Relaxed structures from a DFT study of an O vacancy near the interface of amorphous HfO2 on amorphous InGa3Zn2O8

They can include metastable forms and reference structures, such as a clean host or a free molecule. Learned potentials proposed many of the starting structures, and made any amorphous part.

A reaction's end (Ga30HHf40In10O159Zn20, charge +1), relaxed in r2SCAN:
260
Lattice="11 0 0 0 11 0 0 0 25.96" pbc="T T T"
O 6.324 8.383 0.007
Ga 0.879 4.84 0.214
O 0.637 1.318 0.365
Ga 1.831 9.344 0.558
O 4.522 5.739 0.727
O 4.295 10.989 0.655
O 0.615 7.987 0.779
O 3.478 8.464 0.913
Zn 4.772 1.888 1.004
O 10.28 5.821 0.951
In 9.725 2.449 1.093
O 7.699 9.963 1.339
Zn 7.283 0.859 1.737
O 1.845 5.501 1.696
O 7.191 5.88 1.714
Zn 7.099 7.978 1.806
In 9.788 9.838 1.845
O 1.026 10.351 1.927
Ga 1.399 1.295 2.124
O 6.228 2.625 2.144
Zn 5.733 4.581 2.111
Ga 4.515 9.781 2.1
O 3.155 2.026 2.175
Ga 0.514 6.773 2.277
O 9.078 7.795 2.324
O 0.58 3.034 2.367
O 9.334 0.878 2.477
Ga 8.902 5.609 2.541
In 3.47 6.779 2.471
O 8.887 3.726 2.558
Zn 2.647 3.84 2.698
O 5.241 8.086 2.862
O 5.772 0.067 2.995
O 1.704 7.867 3.161
O 4.247 4.917 3.371
O 3.338 10.177 3.464
Zn 7.56 2.864 3.647
O 10.594 5.795 3.564
Zn 4.048 1.015 3.713
Ga 1.501 9.676 3.735
Ga 0.173 4.068 3.882
O 10.31 9.666 3.995
O 1.177 0.773 4.053
O 8.17 6.077 4.281
In 10.09 0.821 4.514
In 9.074 7.966 4.49
Ga 6.752 10.669 4.484
O 1.907 4.26 4.552
Ga 5.461 7.897 4.717
O 7.115 8.903 4.68
O 8.023 1.005 4.94
O 3.471 6.916 4.873
O 10.237 2.984 5.037
O 6.594 3.59 5.092
Ga 3.461 5.066 5.151
O 3.697 1.986 5.27
Ga 7.225 5.211 5.558
O 1.631 9.355 5.595
O 5.904 6.459 5.732
O 5.888 0.256 5.996
In 1.907 1.28 6.015
Ga 2.761 8.049 6.121
Zn 5.073 2.921 6.18
O 4.575 8.723 6.327
O 9.749 7.935 6.452
O 10.82 0.364 6.555
Zn 0.019 9.358 6.675
Ga 7.476 1.136 6.78
Ga 10.439 3.431 6.808
O 4.06 4.55 6.819
Ga 4.74 10.403 7.119
O 1.054 2.683 7.315
O 7.989 5.196 7.257
O 10.567 5.181 7.28
O 3.038 0.062 7.4
Zn 5.669 7.277 7.417
O 6.329 2.346 7.578
O 9.103 2.34 7.598
Ga 9.144 6.634 7.606
O 2.017 7.483 7.705
O 8.332 10.793 7.813
Ga 9.956 0.656 8.24
O 7.421 7.672 8.233
Zn 0.943 5.911 8.284
O 5.78 10.404 8.624
In 7.701 3.638 8.71
Ga 4.209 4.73 8.728
O 0.368 9.909 8.666
O 4.534 6.742 8.876
Ga 7.462 9.442 8.859
Ga 2.187 10.412 8.905
Zn 1.763 2.738 9.02
O 3.772 2.927 9.125
Zn 5.472 1.569 9.166
O 10.212 6.94 9.199
O 6.008 4.715 9.416
Ga 2.848 7.45 9.43
O 2.392 5.514 9.595
O 3.438 9.24 9.574
O 1.937 0.849 9.979
Ga 10.717 8.736 9.998
O 9.906 1.086 10.092
O 7.138 2.119 10.13
O 8.953 9.371 10.14
In 6.34 6.67 10.164
O 8.863 4.192 10.478
O 6.435 8.86 10.501
O 1.334 7.897 10.586
Ga 4.873 9.919 10.642
Ga 9.561 5.905 10.662
O 4.843 0.737 10.769
O 1.156 3.222 10.775
Ga 8.272 0.993 11.013
Zn 0.505 0.531 11.186
In 3.352 2.087 11.15
O 8.166 6.903 11.189
Ga 1.922 4.884 11.421
Zn 7.046 3.505 11.717
O 10.994 5.394 11.672
Ga 7.958 8.824 11.694
O 3.587 4.066 11.756
O 0.114 9.683 11.849
O 5.16 6.582 11.883
In 10.264 3.191 11.954
O 7.742 10.713 12.223
Ga 5.155 4.819 12.392
O 4.505 9.38 12.364
O 8.264 2.163 12.538
Ga 1.166 8.124 12.472
O 2.098 6.383 12.78
O 2.857 1.064 12.897
O 0.01 1.373 12.909
Zn 5.672 8.025 13.115
O 1.262 3.807 13.346
O 10.626 7.511 13.419
O 7.583 8.26 13.399
Zn 10.321 10.436 13.432
Zn 3.437 10.304 13.549
O 9.648 4.251 13.736
Hf 0.211 5.577 13.815
O 2.188 8.637 14.032
Hf 7.44 0.854 14.068
Hf 1.654 2.066 14.077
O 4.432 5.222 14.204
Zn 9.038 7.686 14.531
H 7.023 5.457 14.59
Hf 3.203 6.86 14.581
O 8.861 10.66 14.736
O 5.713 1.918 14.822
O 4.957 7.853 14.929
O 0.335 10.526 15.096
O 6.18 10.473 15.226
O 8.582 2.113 15.31
Hf 5.009 3.707 15.333
O 7.053 4.813 15.31
O 1.656 5.704 15.289
O 3.086 10.834 15.396
O 3.115 2.916 15.48
O 10.047 5.937 15.572
Hf 9.067 4.084 15.711
O 0.65 1.928 15.826
Hf 9.974 0.776 16.099
Hf 1.603 9.404 16.098
O 8.034 7.796 16.175
Hf 4.772 0.497 16.286
Hf 6.219 8.695 16.334
O 2.716 7.625 16.545
O 10.981 8.092 16.751
O 10.913 4.024 16.942
Hf 0.645 6.174 17.007
Hf 1.842 2.948 17.203
O 5.324 4.034 17.221
O 4.784 9.755 17.458
O 8.335 4.335 17.575
O 5.484 7.193 17.599
O 9.978 10.378 17.566
O 6.057 1.183 17.7
O 3.517 1.789 17.845
Hf 9.116 8.479 17.815
O 9.557 1.853 17.869
O 2.161 10.063 17.863
O 2.127 4.814 17.973
Hf 6.781 5.617 17.997
O 7.376 9.588 17.985
Hf 3.643 8.067 18.39
O 1.056 1.734 18.63
Hf 10.025 3.662 18.85
O 10.712 5.755 18.83
O 8.174 6.849 18.766
Hf 5.273 2.762 18.89
O 1.668 7.528 19.003
Hf 2.705 0.451 19.326
Hf 10.171 0.478 19.258
Hf 6.576 10.99 19.338
O 6.093 4.715 19.569
O 3.827 6.395 19.634
O 10.121 8.38 19.587
O 6.971 2.088 19.864
Hf 1.787 5.633 19.895
O 4.679 0.911 19.984
O 3.445 9.413 20.01
O 8.789 4.514 20.163
O 0.834 10.721 20.167
O 8.471 10.81 20.159
O 0.703 3.918 20.258
O 9.875 2.115 20.476
O 4.164 3.41 20.461
Hf 9.463 6.457 20.455
Hf 0.92 8.733 20.548
O 6.227 9.775 20.986
O 2.373 1.593 21.127
Hf 4.715 5.306 21.229
O 0.407 6.743 21.269
Hf 7.636 3.284 21.351
O 8.11 7.671 21.363
Hf 0.584 2.344 21.532
O 2.647 5.562 21.732
Hf 4.415 9.04 21.855
Hf 8.184 9.613 21.863
O 5.319 7.175 21.994
O 10.332 9.462 21.961
Hf 4.2 2.004 22.054
O 6.619 4.886 22.056
O 2.325 8.407 22.09
O 9.125 5.611 22.409
O 6.222 2.144 22.517
O 4.226 10.952 22.515
O 4.228 3.974 22.93
O 8.696 2.811 22.995
Hf 7.261 6.655 22.957
O 0.482 3.503 23.127
Hf 1.654 6.742 23.086
O 0.453 0.947 23.218
O 7.267 8.687 23.525
O 8.734 10.748 23.522
Hf 10.732 10.155 23.783
Hf 9.641 4.402 23.931
O 3.177 1.7 24.022
O 0.352 8.185 23.957
O 4.303 8.91 24.006
Hf 7.101 2.188 24.431
O 3.135 6.363 24.39
O 0.337 5.78 24.519
O 5.825 5.969 24.479
Hf 3.936 10.842 24.56
O 6.08 0.288 24.669
Hf 1.273 2.188 24.666
O 8.551 6.46 24.688
Hf 4.153 4.487 24.827
O 1.919 10.267 24.939
O 8.045 3.887 25.143
Hf 7.527 9.971 25.176
O 5.421 2.989 25.408
Hf 10.221 7.352 25.407
Hf 4.666 7.46 25.372
O 10.692 3.486 25.532
O 2.343 3.819 25.487
O 9.644 9.399 25.539
Zn 7.217 5.473 25.826
O 8.205 1.235 25.888

A reaction's end (Ga30HHf40In10O159Zn20, charge +1), relaxed in r2SCAN:
260
Lattice="11 0 0 0 11 0 0 0 25.96" pbc="T T T"
O 6.316 8.391 0.01
Ga 0.87 4.844 0.213
O 0.632 1.323 0.358
Ga 1.825 9.348 0.555
O 4.516 5.742 0.729
O 4.289 10.989 0.655
O 0.598 8 0.788
O 3.469 8.465 0.915
Zn 4.769 1.889 1
O 10.274 5.824 0.951
In 9.722 2.448 1.089
O 7.696 9.967 1.339
Zn 7.28 0.861 1.734
O 1.839 5.505 1.694
O 7.186 5.878 1.712
Zn 7.094 7.979 1.804
In 9.785 9.834 1.842
O 1.025 10.357 1.924
Ga 1.396 1.296 2.118
O 6.225 2.622 2.142
Zn 5.731 4.579 2.11
Ga 4.511 9.78 2.099
O 3.153 2.027 2.172
Ga 0.509 6.775 2.278
O 9.068 7.793 2.323
O 0.578 3.036 2.364
O 9.335 0.876 2.472
Ga 8.898 5.607 2.537
In 3.466 6.778 2.472
O 8.886 3.724 2.557
Zn 2.64 3.84 2.694
O 5.238 8.084 2.861
O 5.768 0.065 2.992
O 1.7 7.866 3.164
O 4.244 4.911 3.368
O 3.336 10.176 3.463
Zn 7.558 2.859 3.644
O 10.59 5.794 3.563
Zn 4.045 1.015 3.709
Ga 1.499 9.676 3.731
Ga 0.169 4.066 3.881
O 1.175 0.77 4.049
O 10.312 9.659 3.99
O 8.166 6.072 4.278
In 10.089 0.815 4.506
In 9.074 7.959 4.488
Ga 6.75 10.662 4.477
O 1.903 4.259 4.551
Ga 5.464 7.888 4.714
O 7.116 8.896 4.678
O 8.022 0.996 4.934
O 3.473 6.909 4.867
O 10.241 2.975 5.035
O 6.588 3.581 5.087
Ga 3.461 5.058 5.149
O 3.692 1.976 5.273
Ga 7.224 5.2 5.555
O 1.64 9.358 5.594
O 5.903 6.448 5.729
O 5.887 0.247 5.99
In 1.907 1.254 6.014
Ga 2.764 8.043 6.113
Zn 5.07 2.911 6.181
O 4.577 8.713 6.324
O 10.819 0.344 6.543
O 9.756 7.921 6.45
Zn 0.027 9.342 6.672
Ga 7.474 1.124 6.774
Ga 10.443 3.416 6.806
O 4.056 4.54 6.817
Ga 4.745 10.391 7.116
O 8 5.176 7.248
O 1.043 2.642 7.33
O 10.58 5.167 7.268
O 3.045 0.053 7.41
Zn 5.67 7.263 7.415
O 6.331 2.334 7.573
O 9.104 2.327 7.591
Ga 9.15 6.615 7.598
O 2.019 7.473 7.696
O 8.334 10.782 7.806
Ga 9.96 0.648 8.219
O 7.428 7.653 8.224
Zn 0.954 5.892 8.275
O 5.789 10.386 8.617
In 7.703 3.624 8.708
Ga 4.213 4.717 8.727
O 0.383 9.898 8.667
Ga 7.464 9.424 8.846
O 4.54 6.728 8.873
Ga 2.204 10.393 8.914
Zn 1.788 2.713 9.017
O 3.784 2.908 9.117
Zn 5.474 1.555 9.161
O 10.212 6.912 9.196
O 6.015 4.705 9.402
Ga 2.854 7.432 9.42
O 2.399 5.494 9.582
O 3.451 9.216 9.576
O 1.972 0.813 10.019
Ga 10.719 8.701 9.976
O 9.919 1.073 10.075
O 7.139 2.106 10.124
O 8.959 9.352 10.124
In 6.349 6.649 10.158
O 8.882 4.159 10.473
O 6.438 8.833 10.491
O 1.337 7.87 10.57
Ga 4.881 9.901 10.645
Ga 9.576 5.871 10.668
O 4.839 0.718 10.755
O 1.217 3.194 10.786
Ga 8.277 0.975 10.981
Zn 0.49 0.463 11.146
In 3.37 2.096 11.159
O 8.181 6.878 11.19
Ga 1.956 4.883 11.428
Zn 7.102 3.493 11.744
O 3.634 4.089 11.722
O 0.019 5.351 11.659
Ga 7.97 8.789 11.675
O 0.101 9.635 11.835
In 10.323 3.129 11.933
O 5.18 6.574 11.884
O 7.706 10.688 12.174
Ga 5.2 4.817 12.405
O 4.512 9.376 12.373
O 8.325 2.105 12.52
Ga 1.149 8.074 12.461
O 2.102 6.376 12.777
O 0.158 1.317 12.889
O 3.201 1.223 13.071
Zn 5.684 7.994 13.119
O 1.316 3.799 13.352
O 10.604 7.455 13.398
O 7.586 8.296 13.398
Zn 10.411 10.39 13.45
Zn 3.446 10.269 13.581
O 9.68 4.165 13.693
Hf 0.201 5.526 13.812
H 4.745 1.672 13.907
Hf 7.465 0.72 14.011
O 2.148 8.643 14.024
Hf 1.732 2.081 14.118
O 4.368 5.242 14.219
O 5.492 1.9 14.53
Zn 8.987 7.567 14.509
Hf 3.182 6.891 14.594
O 8.899 10.612 14.692
O 4.944 7.899 14.927
O 0.333 10.526 15.128
O 6.964 4.565 15.175
O 8.484 2.038 15.293
Hf 5.098 3.825 15.338
O 1.627 5.739 15.289
O 6.154 10.544 15.27
O 3.05 10.809 15.401
O 3.116 2.928 15.527
O 9.975 5.869 15.536
Hf 8.805 4.08 15.56
O 0.646 1.939 15.819
Hf 9.967 0.801 16.087
Hf 1.556 9.375 16.147
O 8.024 7.794 16.18
Hf 6.231 8.694 16.328
Hf 4.67 0.435 16.414
O 2.75 7.665 16.549
O 10.952 8.045 16.756
O 10.946 4.016 16.982
Hf 0.558 6.088 16.989
Hf 1.832 2.968 17.208
O 5.267 4.103 17.264
O 8.336 4.376 17.54
O 4.785 9.764 17.511
O 10.001 10.383 17.548
O 5.5 7.216 17.604
O 6.053 1.242 17.662
Hf 9.117 8.492 17.816
O 3.507 1.761 17.859
O 9.535 1.848 17.853
O 2.156 10.077 17.877
O 2.124 4.851 17.968
Hf 6.783 5.628 18.04
O 7.379 9.621 17.96
Hf 3.632 8.053 18.415
O 1.049 1.719 18.635
Hf 9.989 3.672 18.807
O 10.695 5.778 18.85
O 8.165 6.879 18.782
Hf 5.26 2.785 18.893
O 1.674 7.555 19.043
Hf 10.176 0.487 19.247
Hf 6.58 0.018 19.329
Hf 2.688 0.457 19.359
O 6.104 4.71 19.608
O 3.833 6.388 19.631
O 10.113 8.402 19.592
O 6.966 2.103 19.852
Hf 1.772 5.644 19.89
O 4.681 0.925 19.981
O 3.448 9.425 20.02
O 8.47 10.821 20.15
O 0.693 3.926 20.239
O 8.771 4.535 20.151
O 0.822 10.729 20.191
O 9.86 2.126 20.456
O 4.147 3.421 20.464
Hf 9.456 6.468 20.464
Hf 0.906 8.742 20.57
O 6.225 9.796 20.969
O 2.363 1.606 21.138
Hf 4.703 5.313 21.247
Hf 7.624 3.308 21.342
O 0.393 6.755 21.284
O 8.102 7.685 21.371
Hf 0.566 2.363 21.515
O 2.636 5.575 21.73
Hf 4.415 9.054 21.856
Hf 8.174 9.629 21.861
O 5.312 7.186 21.992
O 10.316 9.466 21.973
Hf 4.193 2.017 22.06
O 6.606 4.896 22.079
O 2.324 8.418 22.1
O 9.112 5.618 22.41
O 6.213 2.156 22.511
O 4.224 10.964 22.516
O 4.215 3.984 22.935
O 8.688 2.822 22.984
Hf 7.251 6.67 22.961
O 0.469 3.513 23.118
Hf 1.648 6.753 23.09
O 0.44 0.957 23.215
O 7.246 8.706 23.521
O 8.721 10.763 23.523
Hf 10.721 10.168 23.788
Hf 9.634 4.407 23.925
O 3.169 1.708 24.024
O 0.35 8.196 23.965
O 4.298 8.92 24.009
Hf 7.096 2.196 24.424
O 3.128 6.369 24.394
O 0.328 5.787 24.518
O 5.816 5.981 24.482
Hf 3.928 10.85 24.561
O 6.072 0.301 24.671
Hf 1.263 2.195 24.657
O 8.54 6.478 24.689
Hf 4.145 4.495 24.837
O 1.913 10.274 24.939
O 8.038 3.895 25.136
Hf 7.518 9.981 25.175
O 5.417 2.997 25.407
Hf 10.214 7.358 25.407
Hf 4.658 7.47 25.373
O 10.683 3.491 25.527
O 2.334 3.826 25.485
O 9.634 9.406 25.537
Zn 7.21 5.479 25.823
O 8.199 1.244 25.885

A reaction's end (Ga30HHf40In10O159Zn20, charge +1), relaxed in r2SCAN:
260
Lattice="11 0 0 0 11 0 0 0 25.96" pbc="T T T"
O 6.308 8.397 0.017
Ga 0.877 4.846 0.208
O 0.629 1.321 0.357
Ga 1.825 9.348 0.55
O 4.517 5.742 0.742
O 4.281 10.989 0.659
O 0.594 8.006 0.793
O 3.465 8.461 0.917
Zn 4.769 1.889 0.989
O 10.278 5.826 0.953
In 9.726 2.443 1.079
O 7.701 9.962 1.346
Zn 7.28 0.859 1.725
O 1.84 5.5 1.7
O 7.191 5.877 1.713
Zn 7.098 7.974 1.795
In 9.791 9.833 1.836
O 1.033 10.356 1.927
Ga 1.4 1.294 2.111
O 6.222 2.622 2.142
Zn 5.724 4.58 2.094
Ga 4.506 9.773 2.092
O 3.157 2.024 2.172
Ga 0.513 6.776 2.276
O 9.074 7.791 2.323
O 0.59 3.031 2.368
O 9.342 0.875 2.471
O 8.897 3.722 2.548
Ga 8.909 5.605 2.524
In 3.468 6.768 2.472
Zn 2.647 3.836 2.701
O 5.235 8.078 2.859
O 5.769 0.06 2.982
O 1.705 7.862 3.168
O 4.251 4.9 3.381
O 3.345 10.164 3.475
Zn 7.562 2.863 3.623
O 10.598 5.793 3.566
Zn 4.052 1.009 3.696
Ga 1.505 9.671 3.731
Ga 0.18 4.067 3.875
O 10.315 9.657 3.996
O 1.182 0.761 4.052
O 8.179 6.066 4.274
In 10.096 0.815 4.501
In 9.077 7.956 4.48
Ga 6.757 10.651 4.458
O 1.91 4.251 4.569
Ga 5.462 7.889 4.705
O 7.116 8.887 4.679
O 8.029 0.978 4.931
O 3.464 6.892 4.874
O 10.243 2.977 5.025
O 6.613 3.568 5.089
Ga 3.473 5.045 5.166
O 3.701 1.961 5.268
Ga 7.219 5.202 5.531
O 1.631 9.343 5.599
O 5.894 6.441 5.71
O 5.889 0.227 5.976
In 1.917 1.24 6.009
Ga 2.754 8.028 6.111
Zn 5.079 2.902 6.154
O 4.575 8.692 6.331
O 9.743 7.915 6.45
O 10.828 0.353 6.555
Zn 0.007 9.347 6.66
Ga 7.472 1.094 6.759
Ga 10.47 3.404 6.791
O 4.099 4.531 6.842
Ga 4.743 10.378 7.101
O 1.089 2.675 7.294
O 10.542 5.149 7.303
O 7.94 5.213 7.258
O 3.044 0.029 7.404
Zn 5.654 7.244 7.399
O 6.331 2.323 7.549
O 9.126 2.32 7.575
Ga 9.14 6.62 7.604
O 2.046 7.44 7.706
O 8.339 10.77 7.801
Ga 9.961 0.635 8.235
O 7.401 7.656 8.238
Zn 0.941 5.892 8.276
In 7.716 3.606 8.62
O 5.785 10.403 8.605
O 0.378 9.865 8.652
Ga 4.227 4.67 8.77
O 4.569 6.651 8.887
Ga 7.454 9.434 8.856
Ga 2.197 10.346 8.899
Zn 1.772 2.679 9.006
Zn 5.482 1.503 9.141
O 3.79 2.87 9.126
O 10.207 6.923 9.195
Ga 2.862 7.4 9.436
O 6.051 4.611 9.611
O 2.391 5.479 9.597
O 3.472 9.186 9.57
O 1.946 0.785 9.973
O 7.194 2.033 10.029
Ga 10.718 8.72 10.001
O 9.936 1.051 10.086
In 6.376 6.666 10.139
O 8.947 9.35 10.128
O 8.86 4.169 10.428
O 6.436 8.85 10.499
O 1.34 7.877 10.576
Ga 9.573 5.883 10.657
Ga 4.87 9.893 10.679
O 4.871 0.715 10.782
O 1.18 3.163 10.761
Ga 8.299 0.94 11.002
In 3.336 2.023 11.144
Zn 0.528 0.486 11.209
O 8.175 6.87 11.193
Zn 7.176 3.5 11.418
Ga 1.888 4.84 11.417
O 10.997 5.336 11.645
O 3.595 4.037 11.685
Ga 7.971 8.807 11.696
O 0.085 9.641 11.847
O 5.207 6.642 11.874
In 10.288 3.128 11.963
O 7.739 10.688 12.214
O 4.498 9.367 12.395
O 8.231 2.157 12.483
Ga 4.876 5.008 12.482
Ga 1.14 8.077 12.47
H 6.191 4.019 12.632
O 2.107 6.358 12.768
O 2.849 1.032 12.896
O 0.02 1.34 12.91
Zn 5.703 8.062 13.179
O 1.288 3.782 13.32
O 10.596 7.442 13.381
O 7.608 8.261 13.399
Zn 10.305 10.417 13.446
Zn 3.406 10.272 13.584
O 9.644 4.215 13.678
Hf 0.196 5.529 13.817
O 2.132 8.634 14.032
Hf 7.402 0.84 14.064
Hf 1.705 2.063 14.125
O 4.3 5.218 14.239
Zn 8.99 7.56 14.547
Hf 3.153 6.912 14.638
O 8.839 10.678 14.734
O 5.674 1.924 14.81
O 4.931 7.862 14.95
O 0.31 10.538 15.098
O 6.947 4.659 15.175
O 6.142 10.488 15.22
O 8.526 2.111 15.292
O 1.617 5.715 15.294
Hf 5.138 3.776 15.361
O 3.05 10.821 15.416
O 3.114 2.882 15.498
O 9.982 5.896 15.538
Hf 8.782 4.138 15.563
O 0.636 1.942 15.827
Hf 9.951 0.819 16.09
Hf 1.535 9.412 16.148
O 8.002 7.798 16.2
Hf 4.729 0.551 16.277
Hf 6.199 8.724 16.365
O 2.702 7.67 16.557
O 10.938 8.061 16.747
O 10.952 4.038 16.985
Hf 0.575 6.115 17.005
Hf 1.835 2.979 17.205
O 5.281 4.08 17.274
O 8.332 4.393 17.543
O 4.766 9.791 17.478
O 9.997 10.392 17.55
O 5.47 7.219 17.624
O 6.034 1.209 17.692
Hf 9.107 8.501 17.816
O 3.504 1.797 17.87
O 9.519 1.857 17.864
O 2.125 10.069 17.893
O 2.135 4.862 17.973
Hf 6.772 5.646 18.04
O 7.371 9.625 17.974
Hf 3.627 8.098 18.409
O 1.041 1.737 18.629
Hf 9.99 3.68 18.801
O 10.693 5.789 18.849
O 8.156 6.886 18.793
Hf 5.251 2.778 18.902
O 1.666 7.561 19.036
Hf 6.56 0.013 19.333
Hf 2.688 0.471 19.338
Hf 10.16 0.493 19.251
O 6.096 4.725 19.608
O 10.11 8.409 19.593
O 3.826 6.423 19.653
O 6.96 2.105 19.859
Hf 1.778 5.657 19.893
O 4.671 0.933 20.003
O 3.44 9.442 20.023
O 0.692 3.938 20.241
O 8.773 4.54 20.153
O 0.814 10.748 20.191
O 8.457 10.824 20.156
O 9.854 2.135 20.461
O 4.144 3.431 20.469
Hf 9.456 6.474 20.463
Hf 0.904 8.757 20.559
O 6.215 9.787 20.979
O 2.362 1.61 21.133
Hf 4.704 5.323 21.241
Hf 7.628 3.309 21.338
O 0.395 6.765 21.283
O 8.102 7.688 21.378
Hf 0.568 2.369 21.506
O 2.634 5.575 21.737
Hf 4.409 9.054 21.856
Hf 8.167 9.632 21.862
O 5.313 7.188 22.009
O 10.311 9.473 21.973
Hf 4.192 2.015 22.051
O 6.609 4.899 22.079
O 2.32 8.425 22.099
O 9.116 5.621 22.415
O 6.213 2.157 22.516
O 4.223 10.963 22.521
O 4.216 3.985 22.935
O 8.687 2.822 22.985
Hf 7.251 6.67 22.962
O 0.47 3.513 23.119
Hf 1.648 6.76 23.084
O 0.439 0.959 23.214
O 7.248 8.707 23.531
O 8.716 10.768 23.527
Hf 10.716 10.173 23.783
Hf 9.639 4.404 23.921
O 3.17 1.71 24.026
O 0.347 8.201 23.965
O 4.294 8.92 24.013
Hf 7.098 2.196 24.419
O 3.125 6.369 24.4
O 0.331 5.791 24.52
O 5.815 5.977 24.492
Hf 3.927 10.852 24.559
O 6.07 0.303 24.68
Hf 1.264 2.195 24.652
O 8.539 6.481 24.696
Hf 4.145 4.494 24.828
O 1.912 10.277 24.939
O 8.045 3.89 25.14
Hf 7.517 9.98 25.176
O 5.42 3.001 25.41
Hf 10.214 7.36 25.403
Hf 4.655 7.469 25.37
O 10.689 3.494 25.529
O 2.337 3.824 25.488
O 9.633 9.409 25.539
Zn 7.213 5.473 25.822
O 8.201 1.241 25.889
